Relaxed surfaces of Th2Zr3Si4 (P21/c)

Miller indices refer to the conventional cell with roughly a = 7.4 Å, b = 7.4 Å, c = 7.3 Å, beta = 108.7°. A slab's termination, or an adsorbate's site, needn't be the most stable one. Unless it was free, the lattice is the bulk crystal's, which may come from another functional.

A (100) slab with NH added as an adsorbate (HNSi16Th8Zr12), relaxed in RPBE with the first 24 atoms held:
38
Lattice="7.2998 0 0 0 7.4736 0 0 0 28.5801" pbc="T T F"
Si 0.133 0.237 6.699
Si 3.783 3.5 6.699
Th 1.309 5.022 7.3
Th 4.959 6.188 7.3
Zr 2.379 1.352 7.738
Zr 6.029 2.384 7.738
Si 6.4 4.677 9.448
Si 2.751 6.534 9.448
Si 4.577 0.913 9.513
Si 0.927 2.824 9.513
Zr 0.003 0.017 9.553
Zr 3.653 3.719 9.553
Zr 1.25 5.05 11.245
Zr 4.9 6.161 11.245
Th 2.406 1.283 11.679
Th 6.056 2.454 11.679
Si 3.61 4.012 12.446
Si 7.26 7.198 12.446
Si 4.934 0.275 13.634
Si 1.284 3.461 13.634
Th 6.139 5.02 14.401
Th 2.489 6.191 14.401
Zr 7.295 1.313 14.835
Zr 3.645 2.424 14.835
Zr 1.254 3.741 16.533
Zr 4.887 7.45 16.549
Si 2.147 0.937 16.568
Si 3.971 4.64 16.605
Si 0.335 6.569 16.565
Si 5.774 2.79 16.661
Zr 6.199 5.057 18.322
Zr 2.507 6.253 18.479
Th 3.513 2.286 18.843
Th 0.025 1.281 18.866
Si 1.147 4.033 19.373
Si 4.961 7.149 19.367
N 1.985 0.504 19.792
H 2.151 0.308 20.791

A (100) slab with NH added as an adsorbate (HNSi16Th8Zr12), relaxed in RPBE with the first 24 atoms held:
38
Lattice="7.2998 0 0 0 7.4736 0 0 0 28.5801" pbc="T T F"
Si 0.133 0.237 6.699
Si 3.783 3.5 6.699
Th 1.309 5.022 7.3
Th 4.959 6.188 7.3
Zr 2.379 1.352 7.738
Zr 6.029 2.384 7.738
Si 6.4 4.677 9.448
Si 2.751 6.534 9.448
Si 4.577 0.913 9.513
Si 0.927 2.824 9.513
Zr 0.003 0.017 9.553
Zr 3.653 3.719 9.553
Zr 1.25 5.05 11.245
Zr 4.9 6.161 11.245
Th 2.406 1.283 11.679
Th 6.056 2.454 11.679
Si 3.61 4.012 12.446
Si 7.26 7.198 12.446
Si 4.934 0.275 13.634
Si 1.284 3.461 13.634
Th 6.139 5.02 14.401
Th 2.489 6.191 14.401
Zr 7.295 1.313 14.835
Zr 3.645 2.424 14.835
Zr 1.251 3.757 16.549
Zr 4.897 7.444 16.518
Si 2.142 0.94 16.634
Si 5.798 2.802 16.636
Si 3.97 4.637 16.554
Si 0.321 6.564 16.583
Zr 6.117 5.112 18.329
Zr 2.562 6.139 18.323
Th 7.259 1.325 18.844
Th 3.533 2.476 18.809
Si 1.063 4.123 19.404
Si 4.764 7.269 19.378
N 1.551 2.542 20.241
H 1.564 2.527 21.268

A (100) slab with NH added as an adsorbate (HNSi16Th8Zr12), relaxed in RPBE with the first 24 atoms held:
38
Lattice="7.2998 0 0 0 7.4736 0 0 0 28.5801" pbc="T T F"
Si 0.133 0.237 6.699
Si 3.783 3.5 6.699
Th 1.309 5.022 7.3
Th 4.959 6.188 7.3
Zr 2.379 1.352 7.738
Zr 6.029 2.384 7.738
Si 6.4 4.677 9.448
Si 2.751 6.534 9.448
Si 4.577 0.913 9.513
Si 0.927 2.824 9.513
Zr 0.003 0.017 9.553
Zr 3.653 3.719 9.553
Zr 1.25 5.05 11.245
Zr 4.9 6.161 11.245
Th 2.406 1.283 11.679
Th 6.056 2.454 11.679
Si 3.61 4.012 12.446
Si 7.26 7.198 12.446
Si 4.934 0.275 13.634
Si 1.284 3.461 13.634
Th 6.139 5.02 14.401
Th 2.489 6.191 14.401
Zr 7.295 1.313 14.835
Zr 3.645 2.424 14.835
Si 0.311 6.57 16.495
Zr 4.906 7.47 16.532
Si 2.14 0.936 16.635
Zr 1.235 3.759 16.567
Si 3.962 4.653 16.564
Si 5.799 2.794 16.658
Zr 6.212 5.146 18.354
Zr 2.455 6.129 18.379
Th 7.252 1.194 18.797
Th 3.605 2.483 18.754
Si 1.084 3.945 19.433
Si 4.711 7.279 19.366
N 0.686 5.806 19.735
H 0.586 5.993 20.74

A (100) slab with NH2 added as an adsorbate (H2NSi16Th8Zr12), relaxed in RPBE with the first 24 atoms held:
39
Lattice="7.2998 0 0 0 7.4736 0 0 0 28.5801" pbc="T T F"
Si 0.133 0.237 6.699
Si 3.783 3.5 6.699
Th 1.309 5.022 7.3
Th 4.959 6.188 7.3
Zr 2.379 1.352 7.738
Zr 6.029 2.384 7.738
Si 6.4 4.677 9.448
Si 2.751 6.534 9.448
Si 4.577 0.913 9.513
Si 0.927 2.824 9.513
Zr 0.003 0.017 9.553
Zr 3.653 3.719 9.553
Zr 1.25 5.05 11.245
Zr 4.9 6.161 11.245
Th 2.406 1.283 11.679
Th 6.056 2.454 11.679
Si 3.61 4.012 12.446
Si 7.26 7.198 12.446
Si 4.934 0.275 13.634
Si 1.284 3.461 13.634
Th 6.139 5.02 14.401
Th 2.489 6.191 14.401
Zr 7.295 1.313 14.835
Zr 3.645 2.424 14.835
Zr 1.245 3.757 16.523
Zr 4.892 7.456 16.523
Si 2.154 0.933 16.625
Si 5.794 2.798 16.63
Si 3.96 4.652 16.573
Si 0.325 6.558 16.571
Zr 6.131 5.061 18.319
Zr 2.498 6.171 18.468
Th 0.02 1.24 18.848
Th 3.618 2.477 18.754
Si 1.109 3.922 19.339
Si 4.833 7.238 19.352
N 1.434 7.282 20.244
H 0.878 6.608 20.78
H 2.147 0.159 20.889
